Relaxed point defects in Mg2HfSn2Se8 (P212121)

Each is one defect in a periodic cell, named by the atoms that it adds and removes. Nearby atoms may have rearranged, and its site needn't be the most stable one. Unless it was free, the lattice is the bulk crystal's, which may come from another functional.

One interstitial Cu atom (CuHf4Mg8Se32Sn8), relaxed in r2SCAN+rVV10 with the lattice free:
53
Lattice="-11.0301 0.0024 -0.0081 0.0082 0.0034 11.0364 11.0358 11.0447 11.048" pbc="T T T"
Se -6.813 1.388 1.426
Se -1.47 1.419 1.461
Cu -8.249 2.722 2.882
Se -4.024 1.456 3.98
Se -9.64 1.276 4.173
Sn -1.31 1.278 4.197
Mg -5.449 0.013 5.541
Mg 0.032 5.468 5.562
Sn -9.652 1.224 6.886
Se -1.332 1.31 6.906
Se -4.124 4.149 6.87
Sn -6.767 4.205 6.914
Se 4.111 6.889 6.916
Se -6.94 1.454 7.028
Se -1.408 6.992 6.992
Se 1.515 4.022 7.069
Se -4.025 6.978 9.543
Se 1.462 1.459 9.618
Se -1.312 4.114 9.626
Se 4.033 4.067 9.62
Mg -6.822 1.363 9.733
Se -4.067 1.389 9.663
Sn -1.308 6.772 9.74
Se 1.408 6.82 9.687
Se 4.181 9.692 9.712
Hf 1.285 4.136 9.81
Mg -0.001 10.972 11.043
Mg 5.528 5.549 11.054
Hf -4.142 1.366 12.212
Mg -1.33 4.142 12.338
Se 1.438 4.077 12.408
Se -1.322 6.849 12.399
Sn 1.325 6.824 12.404
Sn 4.189 9.741 12.364
Se 6.897 9.721 12.442
Se -4.063 4.027 12.504
Se 4.063 6.967 12.606
Se 1.481 9.565 12.578
Se -1.409 4.038 15.053
Se 1.542 6.903 15.123
Se 6.87 6.887 15.146
Se 4.108 9.566 15.13
Se 4.182 4.202 15.206
Se -1.395 9.633 15.187
Sn -4.106 4.241 15.253
Mg 1.349 9.59 15.291
Hf 4.266 6.937 15.395
Hf -1.245 9.664 17.749
Mg -4.153 6.878 17.858
Se 1.368 9.623 17.994
Se 7.06 9.59 18.035
Se -1.454 9.562 20.541
Sn 6.84 9.731 20.758
